Relaxed structures from a DFT study of Zr on Al's site in Al7BN8 (Cm)

They can include metastable forms and reference structures, such as a clean host or a free molecule. Learned potentials proposed many of the starting structures, and made any amorphous part.

A periodic cell (Al41B6N48Zr, charge -3), relaxed in r2SCAN:
96
Lattice="9.7657 0 0.0055 4.8829 -9.1373 0.0027 -0.0177 0 -10.5579" pbc="T T T"
N 12.872 -6.138 -10.501
Al 9.866 -3.075 -10.521
Al 4.872 -3.035 -10.547
N 7.991 -3.021 -10.508
N 5.58 -7.627 -9.86
Al 7.447 -7.644 -9.77
Al 2.496 -1.505 -9.704
N 10.382 -1.526 -9.654
Al 12.277 -7.69 -9.593
N 10.369 -7.613 -9.635
Al 2.473 -4.633 -9.604
N 10.357 -4.614 -9.609
N 5.467 -4.548 -9.611
Al 7.357 -4.52 -9.611
N 5.515 -1.544 -9.636
Al 7.416 -1.482 -9.596
Zr 4.954 -7.753 -7.934
N 7.867 -7.724 -7.885
Al 4.984 -1.509 -7.858
Al 9.707 -1.522 -7.888
N 3.073 -1.421 -7.871
Al 9.841 -7.614 -7.847
N 2.997 -4.626 -7.764
Al 4.904 -4.549 -7.826
N 7.887 -4.494 -7.775
Al 9.792 -4.543 -7.836
N 12.618 -7.259 -7.693
N 7.831 -1.85 -7.723
Al 7.448 -0.007 -7.12
N 10.452 -9.13 -7.001
N 10.503 -6.036 -6.973
B 12.161 -5.999 -6.951
N 5.661 -3.06 -6.987
B 7.306 -3.115 -6.971
Al 2.468 -2.981 -6.961
N 10.388 -3.026 -7.001
B 2.511 -0.097 -7.04
Al 7.388 -6.122 -6.939
N 5.538 -6.001 -6.91
N 0.925 -0.184 -6.94
N 3.022 -0.017 -5.598
N 7.862 -3.101 -5.37
N 12.735 -6.036 -5.346
Al 9.768 -3.047 -5.266
Al 4.875 -0.004 -5.258
N 8.041 -0.006 -5.314
N 7.995 -6.152 -5.199
Al 4.872 -6.079 -5.213
Al 9.863 -6.088 -5.223
N 3.107 -2.994 -5.22
Al 4.979 -3.045 -5.241
Al 0.155 -0.045 -5.218
N 5.518 -7.61 -4.363
N 10.402 -7.626 -4.37
Al 12.271 -7.643 -4.397
N 5.52 -1.518 -4.371
Al 7.389 -1.51 -4.403
Al 7.454 -7.753 -4.272
N 5.482 -4.576 -4.321
Al 7.365 -4.634 -4.33
Al 2.478 -4.499 -4.325
N 10.363 -4.542 -4.329
N 10.408 -1.574 -4.332
Al 2.572 -1.41 -4.265
N 12.831 -7.754 -2.564
Al 9.744 -7.672 -2.61
Al 4.997 -7.631 -2.578
Al 9.817 -4.61 -2.554
Al 4.926 -4.521 -2.561
Al 4.862 -1.481 -2.61
Al 9.872 -1.548 -2.57
N 7.945 -1.412 -2.569
N 7.909 -4.627 -2.496
N 3.022 -4.521 -2.487
N 7.866 -7.274 -2.409
N 2.987 -1.888 -2.41
Al 2.577 -0.018 -1.912
N 5.732 -0.008 -1.761
B 7.351 -0.017 -1.782
Al 12.257 -6.167 -1.696
N 10.415 -6.144 -1.724
N 5.68 -6.033 -1.75
B 7.346 -6.008 -1.702
B 2.457 -3.136 -1.678
N 10.562 -3.108 -1.698
N 5.528 -3.004 -1.712
Al 7.37 -2.994 -1.694
N 0.691 -0.026 -1.746
N 7.851 -0.019 -0.276
N 7.891 -6.021 -0.096
N 2.992 -3.114 -0.072
N 3.175 -0.03 -0.078
Al 4.995 -6.053 -0.031
Al 9.785 -6.104 0.001
Al 5.045 -0.019 -0.013
Al 9.735 -0.039 -0.035

A periodic cell (Al41B6N48Zr, charge -2, atomic moments summing to 0.6 μB), relaxed in r2SCAN:
96
Lattice="9.7657 0 0.0055 4.8829 -9.1373 0.0027 -0.0177 0 -10.5579" pbc="T T T"
N 3.17 -0.015 -10.551
Al 14.551 -9.128 -10.536
N 12.905 -6.114 -10.522
Al 4.882 -3.023 -10.544
N 8.014 -3.014 -10.528
Al 9.889 -3.033 -10.517
N 5.632 -7.621 -9.863
Al 7.464 -7.63 -9.685
N 10.377 -7.591 -9.655
Al 12.304 -7.679 -9.589
Al 2.491 -4.612 -9.632
N 10.373 -4.588 -9.629
N 5.484 -4.537 -9.638
Al 7.371 -4.516 -9.644
Al 2.496 -1.478 -9.628
N 5.52 -1.535 -9.644
Al 7.428 -1.461 -9.602
N 10.385 -1.495 -9.629
Zr 4.873 -7.755 -7.925
Al 9.788 -4.515 -7.855
Al 5.011 -1.503 -7.86
Al 9.704 -1.484 -7.854
N 7.929 -7.729 -7.805
Al 9.907 -7.587 -7.849
N 3.002 -4.599 -7.798
Al 4.913 -4.55 -7.849
N 7.89 -4.491 -7.81
N 3.101 -1.39 -7.794
N 12.537 -7.224 -7.711
N 7.823 -1.856 -7.735
Al 12.365 -9.129 -7.13
N 10.466 -9.124 -7.006
Al 7.374 -6.099 -6.972
N 10.493 -5.991 -6.97
B 12.126 -5.992 -6.985
N 5.664 -3.058 -6.999
B 7.295 -3.102 -7.005
Al 2.465 -2.987 -6.985
N 10.387 -3.012 -6.998
B 2.521 -0.072 -6.958
N 5.534 -5.987 -6.92
N 0.996 -0.169 -6.898
N 7.85 -3.085 -5.376
N 3.05 -0.002 -5.364
Al 9.817 -9.127 -5.292
N 12.899 -9.132 -5.287
N 12.726 -6.029 -5.338
Al 4.985 -3.043 -5.261
Al 9.746 -3.042 -5.279
Al 4.854 -6.057 -5.24
N 7.994 -6.09 -5.23
Al 9.862 -6.061 -5.233
N 3.109 -3.029 -5.247
Al 0.124 -0.031 -5.242
N 5.497 -7.592 -4.367
Al 7.381 -7.593 -4.367
N 10.383 -7.616 -4.369
Al 12.262 -7.626 -4.41
Al 2.497 -1.54 -4.356
N 5.5 -1.501 -4.371
Al 7.377 -1.501 -4.42
N 5.48 -4.565 -4.325
Al 7.358 -4.598 -4.347
Al 2.476 -4.51 -4.337
N 10.364 -4.523 -4.33
N 10.383 -1.563 -4.331
N 12.807 -7.723 -2.578
Al 4.956 -7.632 -2.584
Al 9.836 -7.596 -2.596
Al 9.838 -4.569 -2.559
Al 4.948 -4.532 -2.567
Al 4.951 -1.528 -2.598
Al 9.828 -1.519 -2.572
N 7.917 -1.422 -2.59
N 7.92 -7.485 -2.519
N 7.924 -4.686 -2.509
N 3.035 -4.428 -2.494
N 3.039 -1.649 -2.517
N 10.567 -9.131 -1.794
N 5.715 -6.066 -1.774
B 7.33 -0.008 -1.799
B 7.355 -6.069 -1.726
N 10.439 -6.09 -1.723
Al 12.281 -6.113 -1.694
B 2.463 -3.046 -1.7
N 5.546 -3.026 -1.709
Al 7.389 -3.02 -1.697
N 10.591 -3.043 -1.716
N 0.649 -0.014 -1.726
Al 2.49 -0.001 -1.691
N 7.81 -0.012 -0.328
N 7.91 -6.055 -0.144
N 2.996 -3.043 -0.112
Al 5.035 -6.069 -0.026
Al 9.802 -6.085 0.003
Al 5.066 -0.003 -0.005

A periodic cell (Al41B6N48Zr, atomic moments summing to 0.5 μB), relaxed in r2SCAN:
96
Lattice="9.7657 0 0.0055 4.8829 -9.1373 0.0027 -0.0177 0 -10.5579" pbc="T T T"
N 12.891 -6.088 -10.538
Al 4.867 -3.036 -10.549
N 8.015 -3.045 -10.534
Al 9.892 -3.049 -10.523
N 3.144 -0.019 -10.547
Al 5.013 -0.009 -10.547
N 5.569 -7.63 -9.835
Al 7.443 -7.633 -9.706
Al 12.213 -7.572 -9.656
N 10.333 -7.585 -9.641
Al 2.483 -4.596 -9.643
N 10.37 -4.596 -9.628
N 5.481 -4.544 -9.631
Al 7.367 -4.534 -9.644
Al 7.37 -1.561 -9.64
Al 2.495 -1.49 -9.629
N 5.493 -1.546 -9.635
N 10.379 -1.501 -9.622
Zr 5.019 -7.74 -7.894
Al 9.812 -4.545 -7.854
Al 4.98 -1.505 -7.851
N 7.857 -7.719 -7.814
Al 9.819 -7.611 -7.846
N 12.65 -7.37 -7.783
N 3.012 -4.664 -7.801
Al 4.923 -4.537 -7.848
N 7.904 -4.446 -7.806
N 7.857 -1.73 -7.782
Al 9.761 -1.534 -7.85
N 3.076 -1.41 -7.785
N 10.436 -9.121 -6.997
Al 12.298 -9.134 -7.028
Al 7.395 -6.056 -6.96
N 10.53 -6.058 -6.998
B 12.163 -6.05 -7.005
B 7.31 -3.055 -7.001
Al 2.478 -3.036 -6.975
N 5.686 -3.036 -7.002
N 10.402 -3.044 -6.995
N 5.548 -5.978 -6.91
N 0.959 -0.2 -6.868
B 2.507 -0.118 -6.918
N 12.73 -6.076 -5.382
N 7.858 -3.058 -5.394
N 3.034 -0.019 -5.363
Al 9.757 -3.056 -5.275
N 3.13 -3.047 -5.251
Al 5.006 -3.04 -5.251
Al 4.919 0 -5.272
N 8.034 0 -5.275
Al 4.859 -6.06 -5.226
N 8.017 -6.092 -5.236
Al 9.89 -6.085 -5.238
Al 0.136 -0.048 -5.188
N 5.501 -7.593 -4.363
Al 7.389 -7.59 -4.364
N 10.39 -7.635 -4.352
Al 12.266 -7.643 -4.374
Al 7.374 -4.597 -4.356
Al 2.486 -4.531 -4.357
N 5.512 -1.499 -4.352
Al 7.386 -1.498 -4.377
N 5.495 -4.57 -4.333
N 10.377 -4.541 -4.343
Al 2.507 -1.57 -4.345
N 10.39 -1.587 -4.316
Al 4.963 -7.629 -2.579
Al 9.842 -7.604 -2.579
Al 9.842 -4.578 -2.571
Al 4.953 -4.535 -2.575
Al 4.965 -1.532 -2.578
Al 9.838 -1.534 -2.561
N 12.812 -7.742 -2.527
N 7.924 -7.492 -2.518
N 7.928 -4.691 -2.518
N 3.04 -4.438 -2.513
N 3.05 -1.659 -2.511
N 7.923 -1.4 -2.526
N 5.713 -6.073 -1.772
N 10.594 -9.134 -1.743
B 7.348 -6.076 -1.735
N 10.434 -6.093 -1.719
Al 12.272 -6.094 -1.71
N 10.596 -3.054 -1.716
B 2.462 -3.049 -1.708
N 5.55 -3.038 -1.702
Al 7.389 -3.044 -1.7
N 0.662 -0.016 -1.734
Al 2.504 -0.011 -1.706
B 7.336 -0.002 -1.728
N 7.884 -6.067 -0.144
N 2.989 -3.045 -0.111
N 7.846 0 -0.14
Al 5.018 -6.053 -0.037
Al 9.774 -6.076 -0.008
Al 9.742 -0.035 -0.022

A periodic cell (Al41B6N48Zr, charge -5), relaxed in r2SCAN:
96
Lattice="9.7657 0 0.0055 4.8829 -9.1373 0.0027 -0.0177 0 -10.5579" pbc="T T T"
N 8.006 -9.084 -10.497
Al 4.88 -3.066 -10.544
N 7.986 -3.119 -10.502
Al 9.861 -3.048 -10.509
Al 4.986 -0.018 -10.542
Al 9.707 -0.028 -10.542
N 5.587 -7.624 -9.854
N 10.37 -7.609 -9.681
Al 12.262 -7.591 -9.694
Al 2.496 -4.595 -9.702
N 10.383 -4.59 -9.658
Al 7.501 -7.448 -9.594
N 5.496 -4.569 -9.628
N 5.482 -1.562 -9.636
Al 7.364 -1.608 -9.607
Al 2.5 -1.452 -9.59
N 10.388 -1.512 -9.618
Al 7.427 -4.726 -9.55
Zr 5.139 -7.747 -7.893
Al 9.761 -7.569 -7.893
N 12.676 -7.294 -7.864
N 3.017 -4.625 -7.875
Al 9.738 -4.561 -7.885
Al 4.934 -4.555 -7.836
N 7.8 -1.734 -7.753
N 3.103 -1.472 -7.764
Al 4.996 -1.492 -7.837
Al 9.696 -1.451 -7.841
N 7.817 -7.981 -7.666
N 7.859 -4.277 -7.695
Al 7.428 -6.078 -7.151
Al 12.392 -9.051 -7.107
B 12.191 -6.034 -7.099
N 10.468 -9.081 -7.023
N 10.519 -6.041 -7.042
Al 2.461 -3.066 -6.976
N 5.651 -3.017 -6.981
B 7.308 -3.017 -6.98
N 10.379 -3.043 -7.021
N 5.553 -5.959 -6.864
B 2.539 -0.159 -6.886
N 0.997 -0.266 -6.809
N 12.693 -6.051 -5.605
N 7.872 -3.009 -5.357
Al 9.851 -9.117 -5.281
N 12.911 -9.087 -5.261
N 8.031 -6.098 -5.318
Al 9.91 -6.079 -5.28
Al 9.774 -3.057 -5.284
N 3.083 -0.071 -5.31
Al 4.802 -6.059 -5.187
N 3.106 -3.084 -5.222
Al 4.981 -3.033 -5.25
Al 0.129 -0.057 -5.194
N 5.53 -7.622 -4.384
Al 7.41 -7.602 -4.423
N 10.426 -7.612 -4.364
Al 7.381 -4.596 -4.425
N 5.514 -4.539 -4.351
N 10.4 -4.548 -4.355
Al 7.393 -1.465 -4.362
Al 12.341 -7.496 -4.313
Al 2.551 -4.669 -4.291
Al 2.504 -1.588 -4.31
N 10.382 -1.591 -4.288
N 5.513 -1.494 -4.344
Al 4.863 -7.573 -2.623
Al 9.873 -7.612 -2.593
N 7.95 -7.501 -2.593
N 7.951 -4.688 -2.604
Al 4.853 -4.609 -2.622
Al 9.872 -4.571 -2.583
Al 4.942 -1.557 -2.567
N 3.031 -1.582 -2.476
N 7.904 -1.482 -2.508
Al 9.811 -1.514 -2.538
N 12.744 -7.967 -2.437
N 2.979 -4.22 -2.418
Al 12.352 -6.099 -1.909
N 5.738 -6.075 -1.803
B 7.38 -6.08 -1.823
N 5.515 -9.115 -1.73
Al 7.362 -9.067 -1.674
N 10.469 -6.094 -1.74
N 5.529 -3.087 -1.716
Al 7.376 -3.124 -1.694
B 2.463 -2.972 -1.674
N 10.558 -3.014 -1.691
B 7.328 -0.082 -1.701
N 5.666 -0.044 -1.734
N 7.895 -6.071 -0.374
Al 5.043 -6.066 -0.064
N 12.924 -6.09 -0.076
N 2.998 -2.989 -0.081
N 7.827 -0.08 -0.141
Al 9.756 -6.088 -0.013

A periodic cell (Al41B6N48Zr, charge -5, atomic moments summing to 1 μB), relaxed in r2SCAN:
96
Lattice="9.7657 0 0.0055 4.8829 -9.1373 0.0027 -0.0177 0 -10.5579" pbc="T T T"
N 8.008 -9.088 -10.505
Al 14.611 -9.128 -10.536
Al 4.884 -3.059 -10.547
N 7.991 -3.105 -10.496
Al 9.866 -3.042 -10.516
Al 4.987 -0.013 -10.54
N 5.604 -7.61 -9.866
N 10.359 -7.603 -9.684
Al 12.258 -7.572 -9.698
Al 2.5 -4.595 -9.706
N 10.388 -4.586 -9.663
Al 7.484 -7.452 -9.609
Al 7.432 -4.709 -9.556
N 5.505 -4.559 -9.639
N 5.493 -1.555 -9.633
Al 7.374 -1.589 -9.606
Al 2.505 -1.452 -9.599
N 10.387 -1.504 -9.617
Al 9.744 -7.574 -7.896
N 12.648 -7.337 -7.895
N 3.031 -4.644 -7.884
Al 9.738 -4.589 -7.896
Al 4.948 -4.539 -7.854
Zr 5.15 -7.759 -7.824
N 7.857 -1.64 -7.753
N 3.108 -1.492 -7.776
Al 4.993 -1.483 -7.839
Al 9.764 -1.541 -7.835
N 7.797 -7.986 -7.671
N 7.867 -4.232 -7.703
Al 7.449 -6.057 -7.161
B 12.186 -6.075 -7.104
N 10.449 -9.08 -7.008
Al 12.359 -9.006 -7.005
N 10.519 -6.06 -7.041
Al 2.478 -3.094 -6.979
N 10.397 -3.094 -7.013
N 5.673 -2.992 -6.987
B 7.328 -2.976 -6.972
N 5.576 -5.94 -6.893
B 2.535 -0.182 -6.898
N 1.001 -0.33 -6.822
N 12.694 -6.071 -5.618
N 7.874 -2.999 -5.355
Al 9.842 -9.122 -5.266
N 8.031 -6.096 -5.325
Al 9.91 -6.084 -5.278
Al 9.778 -3.062 -5.276
Al 4.978 -3.034 -5.254
N 3.076 -0.078 -5.32
N 12.845 -9.099 -5.183
Al 4.801 -6.073 -5.216
N 3.103 -3.094 -5.224
Al 0.07 -0.048 -5.239
N 5.522 -7.629 -4.404
Al 7.402 -7.607 -4.435
N 10.411 -7.613 -4.353
Al 7.378 -4.598 -4.431
N 10.402 -4.553 -4.355
N 5.509 -4.549 -4.366
Al 12.327 -7.487 -4.28
Al 2.554 -4.686 -4.292
Al 2.489 -1.589 -4.321
N 10.365 -1.58 -4.302
N 5.496 -1.506 -4.332
Al 7.37 -1.48 -4.323
Al 4.87 -7.58 -2.629
Al 9.866 -7.608 -2.586
N 7.943 -7.499 -2.598
N 7.949 -4.682 -2.608
Al 4.858 -4.604 -2.627
Al 9.871 -4.572 -2.584
Al 4.933 -1.557 -2.561
N 3.025 -1.582 -2.483
N 7.905 -1.482 -2.484
Al 9.811 -1.51 -2.544
N 12.75 -7.962 -2.416
N 2.984 -4.219 -2.422
Al 12.35 -6.093 -1.907
N 5.734 -6.074 -1.814
B 7.375 -6.076 -1.826
N 5.518 -9.118 -1.736
Al 7.361 -9.068 -1.682
N 10.467 -6.091 -1.738
N 5.53 -3.085 -1.718
Al 7.376 -3.122 -1.686
B 2.464 -2.97 -1.68
N 10.56 -3.013 -1.698
B 7.335 -0.076 -1.686
N 5.671 -0.043 -1.728
N 7.896 -6.06 -0.375
Al 5.044 -6.07 -0.063
N 12.924 -6.081 -0.08
N 3.001 -2.986 -0.085
N 7.844 -0.063 -0.109
Al 9.754 -6.084 -0.016

A periodic cell (Al41B6N48Zr, charge -4, atomic moments summing to 0.6 μB), relaxed in r2SCAN:
96
Lattice="9.7657 0 0.0055 4.8829 -9.1373 0.0027 -0.0177 0 -10.5579" pbc="T T T"
N 12.886 -6.139 -10.499
Al 9.867 -3.062 -10.514
Al 4.874 -3.03 -10.544
N 7.994 -3.013 -10.506
N 5.618 -7.632 -9.885
Al 7.455 -7.639 -9.757
N 10.38 -7.613 -9.651
Al 2.495 -1.495 -9.7
Al 12.305 -7.711 -9.576
Al 2.481 -4.64 -9.597
N 10.363 -4.609 -9.608
N 5.472 -4.543 -9.618
Al 7.36 -4.513 -9.61
N 5.525 -1.54 -9.641
N 10.375 -1.511 -9.648
Al 7.435 -1.448 -9.588
Zr 4.86 -7.761 -7.942
N 7.919 -7.722 -7.886
Al 4.997 -1.511 -7.862
Al 9.712 -1.513 -7.863
N 3.089 -1.422 -7.875
Al 9.891 -7.607 -7.849
N 2.998 -4.612 -7.761
Al 4.909 -4.561 -7.828
N 7.884 -4.503 -7.775
Al 9.782 -4.536 -7.835
N 12.53 -7.23 -7.69
N 7.833 -1.871 -7.72
Al 7.47 -0.001 -7.126
Al 7.376 -6.145 -6.953
N 10.484 -6.01 -6.955
B 12.133 -6.001 -6.953
N 5.662 -3.065 -6.988
B 7.308 -3.119 -6.98
Al 2.473 -2.972 -6.965
N 10.392 -3.031 -6.994
N 0.968 -0.187 -6.954
B 2.521 -0.088 -7.04
N 5.577 -0.002 -7.002
N 5.535 -6.005 -6.917
N 3.042 -0.014 -5.598
N 7.863 -3.107 -5.367
N 12.735 -6.03 -5.328
Al 9.769 -3.047 -5.264
Al 4.887 -0.004 -5.267
N 8.033 -0.006 -5.293
N 7.986 -6.153 -5.201
Al 4.876 -6.082 -5.225
Al 9.849 -6.083 -5.217
N 3.106 -2.992 -5.218
Al 4.977 -3.047 -5.246
Al 0.154 -0.044 -5.249
N 5.518 -7.613 -4.369
N 10.399 -7.623 -4.37
Al 12.27 -7.639 -4.397
N 5.517 -1.521 -4.372
Al 7.387 -1.513 -4.408
Al 7.454 -7.76 -4.273
N 5.479 -4.575 -4.319
Al 7.361 -4.636 -4.331
Al 2.481 -4.497 -4.319
N 10.364 -4.54 -4.321
N 10.407 -1.57 -4.338
Al 2.573 -1.398 -4.266
Al 9.744 -7.669 -2.61
N 12.833 -7.749 -2.571
Al 4.999 -7.633 -2.583
Al 4.929 -4.523 -2.557
Al 4.859 -1.482 -2.612
Al 9.87 -1.546 -2.576
N 7.945 -1.422 -2.586
N 7.913 -4.623 -2.496
Al 9.819 -4.606 -2.548
N 3.026 -4.52 -2.481
N 7.87 -7.268 -2.409
N 2.989 -1.892 -2.409
Al 2.577 -0.017 -1.915
N 5.685 -6.031 -1.752
N 0.691 -0.03 -1.755
N 5.728 -0.008 -1.776
B 7.356 -0.02 -1.798
Al 12.266 -6.17 -1.687
N 10.423 -6.14 -1.723
B 7.354 -6.006 -1.7
B 2.463 -3.134 -1.675
N 10.562 -3.104 -1.694
N 5.53 -3.003 -1.711
Al 7.374 -2.988 -1.69
N 7.847 -0.024 -0.328
N 7.903 -6.01 -0.099
N 2.99 -3.111 -0.068
N 3.184 -0.029 -0.081
Al 5.014 -6.069 -0.022
Al 9.793 -6.104 0.004
Al 5.055 -0.016 -0.019
Al 9.729 -0.007 -0.034

A periodic cell (Al41B6N48Zr, charge +1), relaxed in r2SCAN:
96
Lattice="9.7657 0 0.0055 4.8829 -9.1373 0.0027 -0.0177 0 -10.5579" pbc="T T T"
Al 5.003 -6.104 -10.543
N 12.899 -6.075 -10.541
N 8.017 -3.067 -10.542
Al 9.887 -3.038 -10.54
N 3.052 -0.003 -10.528
Al 9.704 -0.001 -10.549
N 5.449 -7.649 -9.629
Al 7.326 -7.633 -9.626
Al 12.311 -7.525 -9.586
Al 2.483 -4.596 -9.64
N 5.491 -4.581 -9.632
N 10.375 -4.56 -9.628
Al 7.365 -4.546 -9.638
Al 7.428 -1.617 -9.591
Al 2.444 -1.512 -9.628
N 10.331 -1.491 -9.626
N 10.421 -7.435 -9.545
N 5.539 -1.706 -9.546
Al 4.949 -4.597 -7.855
Al 9.833 -4.544 -7.85
N 7.911 -7.737 -7.8
Al 4.952 -7.607 -7.835
Al 9.823 -7.587 -7.794
N 12.809 -7.485 -7.763
N 3.034 -4.697 -7.799
N 7.918 -4.446 -7.798
N 7.924 -1.66 -7.768
Al 4.941 -1.554 -7.796
Al 9.834 -1.534 -7.833
N 3.029 -1.407 -7.802
N 5.542 -6.096 -6.985
Al 7.377 -6.086 -6.974
N 10.591 -6.061 -6.994
B 12.22 -6.076 -6.974
Al 2.493 -3.057 -6.976
N 5.708 -3.079 -6.997
B 7.337 -3.069 -6.977
N 10.424 -3.043 -6.982
N 0.824 -0.001 -7.012
B 2.445 -0.003 -6.992
N 5.536 -0.001 -7.017
Al 7.38 -0.004 -6.977
N 12.749 -6.082 -5.391
N 7.867 -3.061 -5.394
N 2.981 -0.003 -5.411
Al 4.88 -6.095 -5.273
N 8.017 -6.092 -5.251
Al 9.889 -6.066 -5.259
N 3.135 -3.051 -5.254
Al 5.007 -3.075 -5.261
Al 9.762 -3.049 -5.269
Al 0.124 -0.001 -5.258
Al 4.878 -0.002 -5.294
N 8.014 -0.003 -5.255
N 5.498 -7.593 -4.359
Al 7.372 -7.587 -4.382
N 10.381 -7.625 -4.404
Al 12.261 -7.64 -4.388
Al 7.377 -4.607 -4.36
Al 2.494 -4.536 -4.362
Al 2.488 -1.556 -4.385
N 5.498 -1.516 -4.405
Al 7.378 -1.503 -4.389
N 10.379 -1.547 -4.358
N 5.498 -4.604 -4.345
N 10.381 -4.539 -4.341
Al 9.819 -7.565 -2.658
Al 4.937 -1.577 -2.658
Al 4.964 -7.622 -2.588
Al 4.956 -4.565 -2.578
Al 9.838 -4.577 -2.573
Al 9.85 -1.518 -2.586
N 12.816 -7.745 -2.537
N 7.916 -7.499 -2.526
N 7.92 -4.7 -2.512
N 3.038 -4.444 -2.515
N 3.034 -1.647 -2.531
N 7.936 -1.398 -2.538
N 5.761 -0.001 -1.969
B 7.365 -0.006 -1.863
N 5.712 -6.093 -1.737
B 7.335 -6.085 -1.719
N 10.422 -6.108 -1.711
Al 12.269 -6.099 -1.702
B 2.452 -3.058 -1.723
N 5.539 -3.036 -1.714
Al 7.385 -3.045 -1.703
N 10.595 -3.047 -1.734
N 0.632 -0.001 -1.709
Al 2.468 -0.004 -1.726
N 7.867 -6.103 -0.114
N 2.984 -3.042 -0.117
N 7.773 -0.002 -0.082
Al 9.758 -6.023 0.005
Al 4.875 -3.116 0.002
Zr 5.151 -0.006 -0.016

A periodic cell (Al41B6N48Zr, charge -1), relaxed in r2SCAN:
96
Lattice="9.7657 0 0.0055 4.8829 -9.1373 0.0027 -0.0177 0 -10.5579" pbc="T T T"
Al 4.987 -6.117 -10.519
N 12.883 -6.142 -10.496
Al 9.742 -6.02 -10.536
Al 4.861 -3.116 -10.538
N 8.001 -2.996 -10.498
Al 9.87 -3.021 -10.519
N 3.103 -0.002 -10.508
Zr 5.259 -0.001 -10.529
Al 9.647 0.001 -10.517
N 5.471 -7.647 -9.623
Al 7.351 -7.638 -9.612
Al 2.478 -4.629 -9.621
N 5.483 -4.591 -9.62
Al 7.361 -4.509 -9.618
N 10.367 -4.546 -9.618
Al 2.468 -1.503 -9.615
N 10.351 -1.491 -9.62
Al 12.345 -7.687 -9.489
N 10.411 -7.396 -9.519
N 5.53 -1.74 -9.523
Al 7.464 -1.45 -9.493
N 7.918 -7.748 -7.774
Al 4.895 -7.622 -7.839
Al 9.843 -7.572 -7.777
N 3.027 -4.633 -7.786
Al 4.935 -4.603 -7.839
N 7.915 -4.505 -7.784
Al 9.822 -4.536 -7.837
Al 4.964 -1.565 -7.78
Al 9.778 -1.514 -7.835
N 3.039 -1.393 -7.778
N 12.778 -7.294 -7.656
N 7.895 -1.846 -7.662
Al 7.418 -0.001 -7.17
N 10.426 -9.136 -7.013
N 5.533 -6.11 -6.974
Al 7.367 -6.114 -6.96
N 10.57 -6.026 -6.96
N 5.688 -3.113 -6.964
Al 2.482 -3.024 -6.962
N 10.414 -3.026 -6.972
N 0.83 0.001 -7.004
B 2.453 -0.002 -6.992
B 12.229 -6.021 -6.94
B 7.345 -3.118 -6.94
N 2.991 0 -5.39
Al 4.872 -6.095 -5.26
N 12.746 -6.031 -5.346
N 7.864 -3.108 -5.35
Al 9.755 -3.043 -5.258
Al 0.102 0 -5.272
Al 4.893 -0.002 -5.299
N 7.997 -0.001 -5.337
N 7.999 -6.095 -5.224
Al 9.872 -6.052 -5.24
Al 4.99 -3.086 -5.245
N 3.117 -3.043 -5.228
N 5.497 -7.602 -4.356
Al 7.368 -7.596 -4.362
N 10.373 -7.617 -4.408
Al 12.258 -7.635 -4.443
Al 2.484 -1.543 -4.366
N 5.49 -1.523 -4.408
Al 7.375 -1.505 -4.444
N 10.379 -1.535 -4.353
N 5.486 -4.609 -4.316
Al 7.365 -4.616 -4.318
Al 2.482 -4.522 -4.322
N 10.368 -4.529 -4.312
Al 4.935 -1.566 -2.651
N 12.818 -7.714 -2.616
Al 4.958 -7.625 -2.586
Al 9.819 -7.573 -2.65
Al 9.841 -1.51 -2.582
N 7.936 -1.425 -2.618
N 7.913 -7.495 -2.512
N 7.912 -4.697 -2.473
Al 4.948 -4.564 -2.549
Al 9.83 -4.573 -2.545
N 3.03 -4.445 -2.477
N 3.028 -1.645 -2.516
N 5.735 0 -1.994
B 7.381 -0.001 -1.913
N 5.516 -9.136 -1.686
N 5.702 -6.094 -1.717
B 7.333 -6.078 -1.686
N 10.42 -6.109 -1.702
Al 12.272 -6.133 -1.674
B 2.452 -3.062 -1.691
N 5.539 -3.029 -1.703
Al 7.39 -3.007 -1.676
N 10.586 -3.041 -1.716
Al 2.479 -0.001 -1.685
N 12.624 -9.136 -0.386
N 7.864 -6.082 -0.102
N 2.982 -3.057 -0.107
